Relaxed structures from a DFT study of a Mo vacancy near the interface of h-BN on monolayer MoS2

They can include metastable forms and reference structures, such as a clean host or a free molecule. Learned potentials proposed many of the starting structures, and made any amorphous part.

A periodic cell (B126Mo25N126S52, charge +2), relaxed in r2SCAN+rVV10:
329
Lattice="11.4384 0 0 0 19.8119 0 0 0 16.3476" pbc="T T T"
S 4.728 0.139 1.523
S 1.652 0.893 1.522
S 10.005 1.649 1.52
S 6.924 2.421 1.523
S 3.854 3.192 1.521
S 0.767 3.928 1.524
S 9.122 4.689 1.526
S 6.05 5.474 1.522
S 2.958 6.251 1.529
S 11.328 6.978 1.549
S 8.288 7.763 1.532
S 5.206 8.515 1.519
S 2.144 9.278 1.533
S 10.406 10.081 1.527
S 7.363 10.823 1.521
S 4.304 11.573 1.522
S 1.197 12.294 1.532
S 9.553 13.117 1.525
S 6.483 13.87 1.519
S 3.396 14.615 1.521
S 0.331 15.373 1.521
S 8.687 16.151 1.521
S 5.604 16.908 1.523
S 2.528 17.662 1.522
S 10.89 18.421 1.523
S 7.806 19.189 1.522
Mo 11.329 0.386 3.08
Mo 8.246 1.152 3.08
Mo 5.167 1.918 3.08
Mo 2.1 2.67 3.079
Mo 10.445 3.423 3.08
Mo 7.358 4.198 3.081
Mo 4.286 4.975 3.08
Mo 1.185 5.712 3.082
Mo 9.601 6.458 3.08
Mo 6.518 7.244 3.081
Mo 3.438 8.041 3.075
Mo 8.695 9.574 3.083
Mo 5.614 10.297 3.078
Mo 2.555 11.026 3.079
Mo 10.843 11.812 3.077
Mo 7.796 12.601 3.079
Mo 4.727 13.357 3.078
Mo 1.64 14.09 3.079
Mo 10.008 14.886 3.08
Mo 6.927 15.641 3.079
Mo 3.843 16.393 3.079
Mo 0.771 17.15 3.079
Mo 9.128 17.922 3.08
Mo 6.047 18.683 3.08
Mo 2.969 19.438 3.08
S 4.728 0.139 4.636
S 1.652 0.893 4.637
S 10.005 1.649 4.64
S 6.924 2.42 4.638
S 3.853 3.191 4.638
S 0.768 3.926 4.636
S 9.124 4.69 4.637
S 6.049 5.475 4.64
S 2.958 6.254 4.629
S 11.335 6.975 4.614
S 8.288 7.762 4.63
S 5.202 8.517 4.637
S 2.138 9.284 4.619
S 10.401 10.078 4.633
S 7.358 10.825 4.639
S 4.305 11.574 4.634
S 1.196 12.294 4.625
S 9.554 13.114 4.634
S 6.482 13.87 4.639
S 3.397 14.614 4.636
S 0.332 15.373 4.638
S 8.687 16.151 4.638
S 5.603 16.907 4.636
S 2.528 17.662 4.637
S 10.89 18.42 4.636
S 7.806 19.189 4.637
B 5.758 4.292 7.947
N 4.668 5.237 7.936
B 7.392 6.179 7.941
B 4.941 6.652 7.928
N 6.303 7.124 7.92
N 3.851 7.596 7.929
N 1.4 8.067 7.944
B 9.027 8.067 7.946
B 6.575 8.54 7.948
N 10.388 8.539 7.941
B 1.673 9.482 7.94
B 10.661 9.954 7.939
N 0.584 10.426 7.937
N 11.206 12.784 7.944
B 0.04 14.2 7.943
N 1.402 14.671 7.949
N 10.388 15.143 7.939
B 1.674 16.087 7.946
B 10.661 16.559 7.935
N 0.585 17.03 7.928
N 9.571 17.502 7.943
B 4.941 0.048 7.958
N 8.755 0.049 7.977
B 2.49 0.521 7.991
N 6.303 0.52 7.954
B 0.04 0.992 8.023
N 3.852 0.992 7.974
N 1.401 1.464 8.031
B 9.027 1.463 8.006
B 6.576 1.935 7.965
N 10.389 1.935 8.042
B 4.124 2.406 7.979
N 7.938 2.406 7.99
B 1.673 2.878 8.035
N 5.486 2.878 7.957
B 10.661 3.349 8.043
N 3.034 3.35 8.005
N 0.583 3.822 8.047
B 8.21 3.82 7.99
N 9.571 4.293 8.017
B 3.306 4.764 7.977
N 7.121 4.764 7.95
B 0.857 5.235 8.006
N 2.217 5.708 7.98
B 9.842 5.707 7.985
N 11.205 6.179 7.978
N 8.754 6.651 7.951
B 2.489 7.123 7.95
B 0.039 7.597 7.951
B 4.125 9.011 7.95
N 7.937 9.011 7.952
N 5.487 9.484 7.969
N 3.036 9.955 7.954
B 8.209 10.427 7.978
B 5.759 10.899 8.013
N 9.57 10.899 7.957
B 3.309 11.371 7.99
N 7.12 11.37 8.02
B 0.857 11.841 7.95
N 4.67 11.841 8.032
N 2.219 12.312 7.977
B 9.843 12.315 7.966
B 7.392 12.786 8.032
B 4.942 13.257 8.046
N 8.754 13.257 7.998
B 2.492 13.729 7.987
N 3.853 14.199 8.027
B 9.026 14.672 7.979
B 6.575 15.143 8.027
B 4.125 15.614 8.004
N 7.937 15.614 7.995
N 5.486 16.085 8.012
N 3.036 16.557 7.964
B 8.209 17.03 7.966
B 5.758 17.501 7.976
B 3.308 17.974 7.96
N 7.12 17.973 7.963
B 0.857 18.446 7.957
N 4.669 18.445 7.958
N 2.218 18.918 7.964
B 9.844 18.918 7.967
B 7.393 19.388 7.962
N 11.206 19.39 7.981
N 6.303 13.728 8.056
N 2.511 0.469 11.254
B 6.324 0.469 11.254
N 0.06 0.941 11.253
B 3.873 0.941 11.254
B 1.422 1.413 11.254
N 9.047 1.413 11.254
N 6.596 1.885 11.254
B 10.41 1.884 11.254
N 4.146 2.356 11.255
B 7.958 2.356 11.254
N 1.695 2.828 11.254
B 5.507 2.828 11.255
B 3.056 3.299 11.255
N 10.682 3.3 11.254
B 0.605 3.771 11.254
N 8.231 3.772 11.254
N 5.78 4.243 11.254
B 9.593 4.243 11.255
N 3.329 4.715 11.255
B 7.141 4.714 11.255
N 0.878 5.187 11.254
B 4.69 5.186 11.254
B 2.239 5.658 11.254
N 9.865 5.658 11.255
N 7.414 6.13 11.255
B 11.227 6.129 11.254
N 4.963 6.602 11.253
B 8.776 6.601 11.255
N 2.512 7.074 11.253
B 6.324 7.073 11.254
N 0.061 7.545 11.252
B 3.873 7.545 11.252
B 1.423 8.017 11.253
N 9.048 8.017 11.254
N 6.597 8.488 11.253
B 10.41 8.489 11.253
N 4.146 8.96 11.251
B 7.958 8.96 11.254
N 1.694 9.432 11.254
B 5.507 9.432 11.252
B 3.056 9.903 11.252
N 10.682 9.904 11.252
B 0.605 10.375 11.252
N 8.231 10.375 11.255
N 5.78 10.847 11.253
B 9.593 10.847 11.253
N 3.328 11.319 11.252
B 7.141 11.319 11.254
N 0.877 11.79 11.252
B 4.69 11.79 11.252
B 2.239 12.262 11.251
N 9.865 12.262 11.253
N 7.414 12.734 11.254
B 11.226 12.734 11.252
N 4.962 13.206 11.253
B 8.775 13.206 11.254
N 2.511 13.677 11.251
B 6.324 13.678 11.253
N 0.06 14.149 11.253
B 3.873 14.149 11.252
B 1.422 14.621 11.252
N 9.048 14.621 11.254
N 6.597 15.093 11.253
B 10.409 15.093 11.253
N 4.145 15.564 11.252
B 7.958 15.565 11.254
N 1.694 16.036 11.252
B 5.507 16.036 11.253
B 3.056 16.508 11.252
N 10.682 16.508 11.253
B 0.605 16.98 11.252
N 8.231 16.98 11.254
N 5.779 17.451 11.254
B 9.592 17.451 11.254
N 3.328 17.923 11.252
B 7.141 17.923 11.254
N 0.877 18.394 11.253
B 4.69 18.395 11.253
B 2.239 18.866 11.253
N 9.865 18.866 11.253
N 7.413 19.338 11.254
B 11.227 19.338 11.253
N 4.963 19.81 11.254
B 8.775 19.81 11.254
B 4.91 0.043 14.55
N 8.724 0.044 14.528
B 2.458 0.516 14.517
B 0.008 0.987 14.482
N 3.82 0.987 14.535
N 1.369 1.459 14.476
B 8.996 1.458 14.499
B 6.545 1.929 14.542
N 10.357 1.93 14.463
B 4.092 2.402 14.531
N 7.907 2.401 14.515
B 1.641 2.873 14.474
N 3.002 3.345 14.507
B 10.629 3.344 14.463
N 0.552 3.817 14.46
B 8.179 3.815 14.517
N 9.54 4.287 14.49
B 3.275 4.759 14.534
B 0.825 5.23 14.502
N 2.185 5.703 14.53
B 9.811 5.701 14.523
N 11.173 6.174 14.529
N 5.455 9.478 14.537
N 3.004 9.95 14.55
B 8.177 10.421 14.531
B 5.727 10.893 14.492
B 3.277 11.365 14.511
N 7.088 11.365 14.487
N 4.638 11.836 14.47
N 2.187 12.307 14.523
B 9.811 12.309 14.543
B 7.36 12.781 14.477
B 4.91 13.252 14.456
N 8.721 13.252 14.513
B 2.46 13.723 14.514
N 6.271 13.723 14.45
N 3.821 14.194 14.475
B 8.994 14.667 14.53
B 6.543 15.138 14.482
B 4.093 15.609 14.5
N 7.904 15.609 14.516
N 5.454 16.08 14.495
N 3.004 16.552 14.539
B 8.178 17.025 14.542
B 5.726 17.496 14.531
B 3.276 17.969 14.545
N 7.088 17.968 14.545
B 0.825 18.441 14.548
N 4.637 18.439 14.548
N 2.187 18.913 14.542
B 9.812 18.913 14.538
B 7.362 19.384 14.545
N 11.175 19.385 14.523
N 6.272 0.515 14.553
N 5.454 2.873 14.552
B 5.727 4.287 14.562
N 7.089 4.759 14.558
N 4.637 5.231 14.574
B 7.361 6.174 14.567
B 4.909 6.646 14.58
N 8.723 6.646 14.557
B 2.458 7.118 14.558
N 6.272 7.119 14.586
B 0.008 7.591 14.557
N 3.82 7.59 14.577
N 1.369 8.062 14.564
B 8.995 8.062 14.562
B 6.544 8.534 14.559
N 10.356 8.534 14.568
B 4.093 9.005 14.555
N 7.906 9.006 14.557
B 1.641 9.477 14.565
B 10.629 9.948 14.569
N 0.552 10.421 14.569
N 9.539 10.893 14.553
B 0.825 11.836 14.554
N 11.174 12.779 14.562
B 0.008 14.195 14.563
N 1.37 14.666 14.553
N 10.356 15.138 14.569
B 1.642 16.082 14.557
B 10.629 16.554 14.571
N 0.553 17.025 14.576
N 9.54 17.497 14.563

A periodic cell (B126Mo25N126S52, charge +2), relaxed in r2SCAN+rVV10:
329
Lattice="11.4384 0 0 0 19.8119 0 0 0 16.3476" pbc="T T T"
S 4.707 0.268 1.524
S 1.631 1.022 1.523
S 9.984 1.779 1.52
S 6.903 2.55 1.523
S 3.833 3.321 1.521
S 0.747 4.056 1.524
S 9.101 4.818 1.525
S 6.029 5.603 1.521
S 2.936 6.38 1.528
S 11.306 7.101 1.545
S 8.268 7.892 1.532
S 5.185 8.645 1.52
S 2.12 9.409 1.533
S 10.388 10.209 1.531
S 7.342 10.953 1.522
S 4.283 11.703 1.522
S 1.175 12.424 1.533
S 9.532 13.246 1.525
S 6.462 14 1.52
S 3.375 14.745 1.522
S 0.31 15.502 1.522
S 8.666 16.28 1.522
S 5.583 17.037 1.523
S 2.507 17.791 1.523
S 10.869 18.55 1.523
S 7.784 19.318 1.523
Mo 11.308 0.516 3.08
Mo 8.225 1.281 3.08
Mo 5.146 2.047 3.08
Mo 2.079 2.799 3.08
Mo 10.424 3.552 3.08
Mo 7.337 4.327 3.081
Mo 4.265 5.104 3.08
Mo 1.164 5.84 3.08
Mo 9.581 6.587 3.08
Mo 6.497 7.372 3.08
Mo 3.415 8.17 3.075
Mo 8.675 9.703 3.083
Mo 5.593 10.427 3.079
Mo 2.533 11.156 3.08
Mo 10.823 11.943 3.079
Mo 7.776 12.731 3.08
Mo 4.706 13.487 3.078
Mo 1.62 14.219 3.079
Mo 9.987 15.016 3.081
Mo 6.905 15.771 3.08
Mo 3.822 16.522 3.08
Mo 0.75 17.279 3.08
Mo 9.106 18.051 3.08
Mo 6.026 18.812 3.08
Mo 2.949 19.567 3.08
S 4.707 0.268 4.637
S 1.631 1.022 4.638
S 9.984 1.779 4.64
S 6.903 2.55 4.638
S 3.833 3.322 4.638
S 0.748 4.056 4.635
S 9.103 4.819 4.636
S 6.028 5.604 4.64
S 2.936 6.383 4.628
S 11.313 7.101 4.615
S 8.267 7.891 4.63
S 5.18 8.646 4.637
S 2.113 9.414 4.617
S 10.381 10.209 4.636
S 7.338 10.954 4.64
S 4.284 11.704 4.635
S 1.175 12.424 4.627
S 9.533 13.245 4.635
S 6.461 14 4.64
S 3.376 14.744 4.637
S 0.311 15.502 4.638
S 8.665 16.281 4.638
S 5.582 17.037 4.636
S 2.507 17.79 4.638
S 10.869 18.55 4.637
S 7.784 19.318 4.638
B 5.764 4.253 7.941
N 7.127 4.724 7.938
N 4.674 5.197 7.933
B 7.398 6.14 7.934
B 4.947 6.612 7.93
N 8.76 6.612 7.941
B 2.495 7.084 7.946
N 6.309 7.085 7.925
B 0.045 7.557 7.942
N 3.858 7.556 7.934
N 1.407 8.027 7.938
B 9.033 8.028 7.947
N 10.394 8.499 7.938
B 1.679 9.442 7.939
B 10.667 9.914 7.943
N 0.59 10.386 7.938
B 0.862 11.801 7.949
N 11.211 12.745 7.943
B 0.046 14.16 7.939
N 1.408 14.631 7.939
N 10.394 15.103 7.938
B 1.68 16.047 7.941
B 10.667 16.52 7.94
N 0.591 16.991 7.935
B 4.947 0.009 7.963
N 8.761 0.009 7.985
B 2.496 0.481 8.007
N 6.309 0.48 7.956
B 0.046 0.952 8.038
N 3.858 0.953 7.986
N 1.407 1.424 8.046
B 9.034 1.423 8.008
B 6.582 1.895 7.963
N 10.395 1.895 8.046
B 4.13 2.367 7.984
N 7.944 2.366 7.984
B 1.679 2.838 8.04
N 5.492 2.838 7.955
N 3.04 3.311 8.008
B 10.667 3.309 8.037
N 0.589 3.782 8.041
B 8.216 3.781 7.977
N 9.578 4.253 8.001
B 3.312 4.724 7.973
B 0.862 5.195 7.995
N 2.223 5.668 7.971
B 9.848 5.667 7.969
N 11.211 6.139 7.963
B 6.582 8.5 7.962
B 4.131 8.971 7.96
N 7.943 8.972 7.966
N 5.493 9.444 7.987
N 3.042 9.915 7.959
B 8.214 10.387 7.992
B 5.765 10.859 8.027
N 9.576 10.859 7.967
B 3.315 11.331 7.992
N 7.126 11.33 8.035
N 4.676 11.801 8.036
N 2.225 12.273 7.971
B 9.849 12.275 7.971
B 7.398 12.746 8.037
B 4.948 13.217 8.041
N 8.76 13.217 8.002
B 2.498 13.689 7.976
N 3.859 14.159 8.011
B 9.032 14.632 7.978
B 6.581 15.104 8.016
B 4.131 15.575 7.989
N 7.943 15.575 7.988
N 5.492 16.046 7.996
N 3.042 16.518 7.955
B 8.216 16.99 7.965
B 5.764 17.461 7.968
N 9.578 17.462 7.951
B 3.314 17.934 7.962
N 7.126 17.933 7.959
B 0.863 18.406 7.972
N 4.675 18.405 7.957
N 2.224 18.878 7.979
B 9.851 18.878 7.979
B 7.399 19.349 7.963
N 11.212 19.35 8.001
N 6.309 13.688 8.051
N 2.518 0.429 11.255
B 6.331 0.429 11.254
N 0.067 0.901 11.254
B 3.88 0.901 11.255
B 1.429 1.373 11.254
N 9.054 1.373 11.254
N 6.603 1.845 11.254
B 10.416 1.844 11.254
N 4.152 2.316 11.254
B 7.965 2.316 11.254
N 1.701 2.788 11.254
B 5.514 2.788 11.254
B 3.063 3.259 11.254
N 10.689 3.26 11.254
B 0.612 3.731 11.253
N 8.237 3.731 11.253
N 5.787 4.203 11.254
B 9.599 4.203 11.254
N 3.336 4.675 11.254
B 7.148 4.674 11.254
N 0.885 5.147 11.253
B 4.697 5.146 11.253
B 2.246 5.618 11.253
N 9.872 5.618 11.254
N 7.421 6.09 11.254
B 11.234 6.089 11.253
N 4.97 6.562 11.252
B 8.783 6.561 11.254
N 2.519 7.034 11.252
B 6.331 7.033 11.252
N 0.067 7.505 11.251
B 3.88 7.505 11.251
B 1.429 7.977 11.252
N 9.055 7.977 11.253
N 6.604 8.448 11.252
B 10.416 8.449 11.252
N 4.152 8.92 11.25
B 7.965 8.92 11.254
N 1.701 9.392 11.254
B 5.514 9.392 11.252
B 3.063 9.863 11.252
N 10.689 9.864 11.252
B 0.612 10.335 11.253
N 8.238 10.335 11.255
N 5.786 10.807 11.253
B 9.6 10.807 11.254
N 3.335 11.279 11.252
B 7.148 11.279 11.254
N 0.884 11.75 11.252
B 4.697 11.75 11.253
B 2.246 12.222 11.252
N 9.871 12.222 11.254
N 7.42 12.694 11.255
B 11.233 12.694 11.253
N 4.969 13.166 11.253
B 8.782 13.166 11.254
N 2.518 13.637 11.252
B 6.331 13.638 11.254
N 0.067 14.109 11.254
B 3.88 14.109 11.252
B 1.429 14.581 11.253
N 9.055 14.581 11.255
N 6.603 15.053 11.254
B 10.416 15.053 11.254
N 4.152 15.524 11.253
B 7.965 15.525 11.255
N 1.701 15.996 11.253
B 5.514 15.996 11.254
B 3.063 16.468 11.253
N 10.688 16.468 11.254
B 0.612 16.94 11.254
N 8.237 16.939 11.255
N 5.786 17.411 11.255
B 9.599 17.411 11.254
N 3.335 17.883 11.254
B 7.148 17.883 11.255
N 0.884 18.354 11.254
B 4.697 18.355 11.254
B 2.246 18.826 11.254
N 9.871 18.826 11.254
N 7.42 19.298 11.254
B 11.233 19.298 11.254
N 4.969 19.77 11.254
B 8.782 19.77 11.254
B 4.915 0.005 14.546
N 8.729 0.005 14.521
B 2.464 0.478 14.502
B 0.014 0.949 14.468
N 3.825 0.949 14.525
N 1.375 1.421 14.461
B 9.001 1.42 14.497
B 6.55 1.891 14.544
N 10.363 1.892 14.458
B 4.098 2.363 14.526
N 7.912 2.363 14.521
B 1.647 2.834 14.469
N 3.007 3.307 14.504
B 10.634 3.306 14.469
N 0.557 3.779 14.465
B 8.184 3.777 14.529
N 9.545 4.249 14.505
B 3.28 4.721 14.536
B 0.83 5.192 14.511
N 2.191 5.665 14.536
B 9.816 5.663 14.536
N 11.179 6.136 14.542
B 6.55 8.496 14.544
B 4.099 8.967 14.543
N 7.911 8.968 14.542
N 5.46 9.44 14.518
N 3.01 9.911 14.544
B 8.182 10.383 14.517
B 5.732 10.855 14.478
N 9.544 10.855 14.544
B 3.282 11.327 14.51
N 7.094 11.326 14.473
N 4.643 11.798 14.466
N 2.192 12.269 14.53
B 9.816 12.271 14.54
B 7.366 12.742 14.473
B 4.915 13.213 14.464
N 8.727 13.213 14.511
B 2.465 13.685 14.527
N 6.277 13.684 14.457
N 3.826 14.155 14.492
B 8.999 14.629 14.534
B 6.549 15.1 14.494
B 4.099 15.571 14.517
N 7.91 15.571 14.523
N 5.46 16.042 14.513
B 8.183 16.987 14.545
B 5.732 17.458 14.541
B 3.281 17.931 14.546
B 0.831 18.403 14.535
N 2.192 18.875 14.53
B 9.818 18.874 14.527
B 7.367 19.345 14.544
N 11.18 19.346 14.505
N 6.277 0.477 14.552
N 5.459 2.835 14.554
B 5.732 4.249 14.567
N 7.095 4.721 14.569
N 4.642 5.193 14.575
B 7.366 6.136 14.571
B 4.915 6.608 14.575
N 8.728 6.608 14.565
B 2.463 7.08 14.559
N 6.277 7.081 14.579
B 0.013 7.553 14.565
N 3.826 7.553 14.569
N 1.374 8.024 14.568
B 9 8.024 14.561
N 10.362 8.496 14.569
B 1.646 9.439 14.565
B 10.635 9.91 14.565
N 0.558 10.382 14.568
B 0.83 11.798 14.556
N 11.179 12.741 14.565
B 0.013 14.157 14.569
N 1.375 14.627 14.567
N 10.361 15.1 14.572
B 1.647 16.044 14.565
N 3.009 16.514 14.551
B 10.634 16.516 14.569
N 0.558 16.988 14.572
N 9.545 17.459 14.557
N 7.094 17.93 14.55
N 4.643 18.402 14.552

A periodic cell (B126Mo25N126S52, charge +2), relaxed in r2SCAN+rVV10:
329
Lattice="11.4384 0 0 0 19.8119 0 0 0 16.3476" pbc="T T T"
S 4.738 0.403 1.523
S 1.663 1.157 1.523
S 10.015 1.913 1.52
S 6.933 2.685 1.523
S 3.864 3.457 1.521
S 0.778 4.19 1.525
S 9.131 4.95 1.526
S 6.06 5.737 1.522
S 2.965 6.514 1.528
S 11.334 7.229 1.543
S 8.3 8.026 1.534
S 5.215 8.779 1.519
S 2.151 9.545 1.531
S 10.425 10.343 1.534
S 7.376 11.087 1.522
S 4.315 11.838 1.521
S 1.207 12.561 1.531
S 9.564 13.381 1.524
S 6.495 14.134 1.519
S 3.408 14.879 1.521
S 0.342 15.636 1.521
S 8.697 16.414 1.522
S 5.614 17.171 1.523
S 2.539 17.924 1.522
S 10.899 18.684 1.523
S 7.814 19.452 1.522
Mo 11.338 0.65 3.08
Mo 8.255 1.416 3.08
Mo 5.177 2.182 3.08
Mo 2.11 2.933 3.08
Mo 10.455 3.685 3.08
Mo 7.367 4.46 3.081
Mo 4.295 5.239 3.079
Mo 1.192 5.974 3.081
Mo 9.612 6.719 3.08
Mo 6.527 7.507 3.081
Mo 3.444 8.305 3.073
Mo 8.708 9.837 3.085
Mo 5.625 10.562 3.078
Mo 2.565 11.293 3.078
Mo 10.855 12.079 3.078
Mo 7.808 12.866 3.08
Mo 4.738 13.621 3.078
Mo 1.652 14.354 3.079
Mo 10.019 15.15 3.08
Mo 6.937 15.905 3.079
Mo 3.854 16.656 3.079
Mo 0.781 17.413 3.08
Mo 9.137 18.185 3.08
Mo 6.056 18.946 3.08
Mo 2.98 19.701 3.08
S 4.738 0.402 4.637
S 1.663 1.157 4.637
S 10.015 1.913 4.64
S 6.933 2.683 4.638
S 3.864 3.457 4.638
S 0.779 4.189 4.635
S 9.132 4.951 4.636
S 6.058 5.737 4.64
S 2.965 6.518 4.627
S 11.341 7.226 4.62
S 8.298 8.024 4.631
S 5.208 8.781 4.636
S 2.137 9.55 4.612
S 10.414 10.343 4.636
S 7.37 11.089 4.639
S 4.315 11.839 4.634
S 1.208 12.56 4.626
S 9.565 13.38 4.636
S 6.493 14.134 4.639
S 3.408 14.878 4.636
S 0.343 15.636 4.638
S 8.696 16.414 4.638
S 5.614 17.17 4.636
S 2.539 17.924 4.637
S 10.899 18.684 4.636
S 7.814 19.452 4.637
N 5.474 2.8 7.949
B 5.747 4.215 7.935
N 7.109 4.687 7.932
N 4.657 5.159 7.929
B 7.38 6.102 7.937
B 4.929 6.574 7.937
N 8.743 6.574 7.94
B 2.478 7.046 7.944
N 6.292 7.047 7.939
B 0.027 7.519 7.937
N 3.841 7.518 7.944
N 1.389 7.99 7.935
N 10.376 8.462 7.94
B 1.661 9.405 7.943
B 10.65 9.876 7.946
N 0.573 10.348 7.94
B 0.845 11.763 7.946
N 11.194 12.707 7.936
B 0.028 14.123 7.931
N 1.39 14.593 7.931
N 10.376 15.066 7.931
B 1.662 16.01 7.942
B 10.65 16.482 7.944
N 0.573 16.953 7.947
B 2.478 0.443 8.017
N 6.292 0.442 7.958
B 0.028 0.914 8.05
N 3.84 0.915 7.99
B 9.016 1.385 8.013
B 6.564 1.857 7.962
B 4.112 2.329 7.981
N 7.927 2.328 7.981
B 1.661 2.8 8.035
N 3.022 3.272 7.998
B 10.649 3.271 8.03
N 0.572 3.744 8.03
B 8.198 3.743 7.97
N 9.56 4.215 7.991
B 3.295 4.686 7.963
B 0.844 5.157 7.982
N 2.205 5.63 7.959
B 9.831 5.629 7.961
N 11.193 6.102 7.952
B 9.015 7.99 7.953
B 6.564 8.462 7.98
B 4.114 8.933 7.975
N 7.925 8.934 7.981
N 5.475 9.406 8.008
N 3.025 9.877 7.968
B 8.197 10.349 8.002
B 5.747 10.821 8.038
N 9.559 10.821 7.97
B 3.297 11.293 7.995
N 7.108 11.292 8.042
N 4.658 11.763 8.039
N 2.208 12.234 7.969
B 9.831 12.237 7.966
B 7.381 12.708 8.03
B 4.93 13.178 8.032
N 8.742 13.179 7.991
N 6.292 13.65 8.037
B 2.48 13.651 7.968
N 3.841 14.121 7.998
B 9.014 14.594 7.967
B 6.564 15.066 7.999
B 4.113 15.537 7.977
N 7.925 15.537 7.974
N 5.475 16.008 7.979
N 3.024 16.48 7.952
B 8.198 16.953 7.961
B 5.747 17.424 7.96
N 9.56 17.425 7.959
B 3.296 17.897 7.966
N 7.109 17.895 7.955
B 0.845 18.369 7.99
N 4.658 18.368 7.957
N 2.207 18.84 7.994
B 9.833 18.84 7.994
B 7.382 19.311 7.967
N 11.195 19.312 8.022
B 4.93 19.783 7.966
N 8.744 19.783 7.996
N 1.389 1.386 8.054
N 10.377 1.857 8.05
N 2.501 0.391 11.255
B 6.313 0.391 11.254
N 0.049 0.862 11.254
B 3.862 0.862 11.254
B 1.411 1.334 11.254
N 9.037 1.334 11.254
N 6.586 1.806 11.254
B 10.399 1.806 11.254
N 4.135 2.278 11.255
B 7.947 2.277 11.254
N 1.684 2.749 11.254
B 5.496 2.749 11.254
B 3.045 3.221 11.254
N 10.671 3.221 11.254
B 0.595 3.692 11.254
N 8.22 3.693 11.254
N 5.769 4.164 11.254
B 9.582 4.164 11.255
N 3.318 4.636 11.254
B 7.131 4.636 11.254
N 0.867 5.108 11.253
B 4.68 5.107 11.254
B 2.229 5.58 11.253
N 9.854 5.58 11.255
N 7.403 6.051 11.254
B 11.216 6.051 11.254
N 4.952 6.523 11.252
B 8.765 6.522 11.255
N 2.501 6.995 11.252
B 6.314 6.994 11.253
N 0.05 7.466 11.252
B 3.862 7.466 11.251
B 1.412 7.938 11.252
N 9.037 7.938 11.254
N 6.586 8.409 11.253
B 10.399 8.41 11.253
N 4.135 8.881 11.251
B 7.948 8.881 11.254
N 1.683 9.353 11.254
B 5.497 9.353 11.252
B 3.045 9.825 11.252
N 10.671 9.825 11.253
B 0.594 10.296 11.253
N 8.22 10.296 11.255
N 5.769 10.768 11.253
B 9.582 10.768 11.254
N 3.317 11.24 11.252
B 7.13 11.24 11.254
N 0.866 11.712 11.252
B 4.679 11.712 11.252
B 2.228 12.184 11.252
N 9.854 12.183 11.253
N 7.403 12.655 11.254
B 11.215 12.655 11.253
N 4.951 13.127 11.253
B 8.764 13.127 11.254
N 2.5 13.598 11.252
B 6.313 13.599 11.254
N 0.049 14.07 11.253
B 3.862 14.071 11.252
B 1.411 14.542 11.252
N 9.037 14.542 11.254
N 6.586 15.014 11.254
B 10.399 15.014 11.253
N 4.135 15.485 11.253
B 7.947 15.486 11.254
N 1.683 15.957 11.253
B 5.496 15.958 11.253
B 3.045 16.429 11.253
N 10.671 16.429 11.253
B 0.594 16.901 11.253
N 8.22 16.901 11.254
N 5.769 17.372 11.254
B 9.582 17.373 11.254
N 3.318 17.844 11.253
B 7.13 17.844 11.254
N 0.867 18.315 11.254
B 4.679 18.316 11.254
B 2.228 18.788 11.254
N 9.854 18.787 11.253
N 7.403 19.259 11.254
B 11.216 19.259 11.254
N 4.952 19.731 11.254
B 8.764 19.731 11.254
B 2.447 0.438 14.492
N 6.261 0.437 14.549
N 3.809 0.909 14.52
B 11.435 0.909 14.456
N 1.358 1.381 14.454
B 8.985 1.38 14.492
B 6.533 1.851 14.546
N 10.346 1.852 14.455
B 4.081 2.324 14.53
N 7.895 2.323 14.525
B 1.63 2.795 14.475
N 2.991 3.267 14.513
B 10.617 3.266 14.477
N 0.54 3.739 14.478
B 8.167 3.737 14.537
N 9.529 4.209 14.517
B 3.264 4.681 14.546
B 0.813 5.152 14.526
N 2.174 5.625 14.549
B 9.8 5.624 14.547
B 6.533 8.456 14.526
B 4.083 8.927 14.528
N 7.894 8.928 14.528
N 5.444 9.4 14.497
N 2.993 9.871 14.534
B 8.165 10.343 14.508
B 5.715 10.815 14.467
N 9.527 10.815 14.541
B 3.266 11.287 14.506
N 7.077 11.287 14.467
N 4.626 11.758 14.463
N 2.176 12.229 14.532
B 9.8 12.231 14.544
B 7.349 12.702 14.479
B 4.899 13.173 14.472
N 8.71 13.173 14.52
B 2.448 13.645 14.535
N 6.26 13.644 14.47
N 3.81 14.115 14.505
B 8.983 14.589 14.543
B 6.532 15.06 14.509
B 4.082 15.532 14.529
N 7.894 15.531 14.536
N 5.443 16.003 14.529
B 8.167 16.948 14.547
B 5.716 17.419 14.548
N 9.529 17.419 14.546
B 3.264 17.892 14.541
B 0.814 18.364 14.516
N 2.175 18.835 14.513
B 9.802 18.835 14.511
B 7.351 19.306 14.539
N 11.163 19.306 14.483
B 4.899 19.778 14.543
N 8.713 19.777 14.509
N 5.443 2.795 14.561
B 5.715 4.209 14.573
N 7.078 4.681 14.576
N 4.626 5.154 14.58
B 7.349 6.097 14.57
N 11.162 6.096 14.555
B 4.898 6.569 14.569
N 8.711 6.569 14.568
B 2.447 7.04 14.561
N 6.26 7.042 14.566
N 3.809 7.513 14.56
B 11.435 7.513 14.571
N 1.358 7.984 14.57
B 8.984 7.985 14.557
N 10.345 8.456 14.57
B 1.629 9.399 14.56
B 10.618 9.871 14.563
N 0.541 10.343 14.566
B 0.814 11.758 14.558
N 11.162 12.701 14.57
B 11.435 14.117 14.575
N 1.359 14.588 14.573
N 10.345 15.06 14.576
B 1.631 16.004 14.563
N 2.993 16.475 14.553
B 10.618 16.477 14.562
N 0.542 16.948 14.559
N 7.078 17.89 14.552
N 4.626 18.362 14.551
